Relaxed crystal structures

Li3Fe2O5 (C2/m), relaxed in r2SCAN:
{"group": "I2/m", "cell": {"a": 6.218, "b": 4.148, "c": 6.579, "beta": 91.02}, "sites": [["Li", "2a", 0, 0, 0], ["Li", "4i", 0.3945, 0, 0.7993], ["Fe", "4i", 0.2055, 0, 0.4061], ["O", "2b", 0, 0.5, 0], ["O", "4i", 0.2101, 0.5, 0.3786], ["O", "4i", 0.9029, 0, 0.3277]]}

LiFe2O3 (Immm), relaxed in r2SCAN:
{"group": "Immm", "cell": {"a": 3.115, "b": 8.817, "c": 3.976}, "sites": [["Li", "2a", 0, 0, 0], ["Fe", "4g", 0, 0.3483, 0], ["O", "2c", 0.5, 0.5, 0], ["O", "4h", 0, 0.3262, 0.5]]}

Li3Fe2O5 (Immm), relaxed in r2SCAN:
{"group": "Immm", "cell": {"a": 2.938, "b": 14.821, "c": 3.848}, "sites": [["Li", "2a", 0, 0, 0], ["Li", "4g", 0, 0.2005, 0], ["Fe", "4g", 0, 0.3954, 0], ["O", "2c", 0.5, 0.5, 0], ["O", "4h", 0, 0.1877, 0.5], ["O", "4h", 0, 0.3987, 0.5]]}
